Computed properties of Zr5TaRu8Al2 (P2/m)

This crystal was built from Zr3Ru4Ga (R-3m; itself a constructed crystal) by replacing 16.7% of the Zr by Ta in an ordered pattern, then replacing Ga by Al.

Method
The geometry is from r2SCAN (our DFT code, 500 eV cutoff) under symmetry constraints. Values from the hybrid HSE06 (our DFT code), PBEsol (our DFT code) and the machine-learned potential PET-OMat-S follow a separate relaxation.

Computing times, on virtual CPUs of a shared AMD EPYC server
Method | k-points | One run
r2SCAN (our DFT code) | 7×5×5 | 86 s on 2 CPUs
r2SCAN (VASP) | 7×5×5 | not given
PBEsol (our DFT code) | 7×5×5 | 1.9 min on 1 CPU
MGGAC (VASP) | 7×5×5 | not given
r2SCAN (our DFT code, second run) | 7×5×5 | 44 s on 2 CPUs
HSE06 (our DFT code) | 7×5×5 | 1.9 min on 12 CPUs
PET-OMat-S | n/a | under 1 s on 1 CPU
One run is the wall time to compute the 16-atom cell from scratch, at fixed geometry with those k-points, plus any analysis of its bands, orbitals and charges, which differs between methods.

HSE06 tends to make a metal's bands too wide and its moments too large, so a GGA is often nearer to measurement. The density of states is a broadened average over interpolated bands, and can be 20% or more from the value at the Fermi level itself.

Structure
The crystal is monoclinic, P2/m (No. 10), with a = 7.804 Å, b = 4.501 Å, c = 7.807 Å, β = 109.5°. Its sites are Al 1f (0, 1/2, 1/2), 1g (1/2, 0, 1/2); Ta 1a (0, 0, 0); Zr 1e (1/2, 1/2, 0), 2m (0.244, 0, 0.735), 2n (0.254, 1/2, 0.263); Ru 2m (0.121, 0, 0.367), 2n (0.625, 1/2, 0.373), 2n (0.121, 1/2, 0.878), 2m (0.369, 0, 0.123).

Properties
Property | Method and value
Formation energy (eV/atom) | r2SCAN gives −0.756, HSE06 gives −0.927, PBEsol gives −0.660, PET-OMat-S gives −0.670
Volume per atom (Å³) | r2SCAN gives 16.16, HSE06 gives 15.98, PBEsol gives 15.85, PET-OMat-S gives 16.35
Bulk modulus (GPa) | PET-OMat-S gives 190
Density of states within 0.4 eV of E_F (states/eV per atom) | r2SCAN gives 0.25, HSE06 gives 0.20, PBEsol gives 0.27

It has no band gap in r2SCAN. It has none in HSE06 either.

Stability
At 0 K, PBEsol finds no imaginary vibration at the zone centre.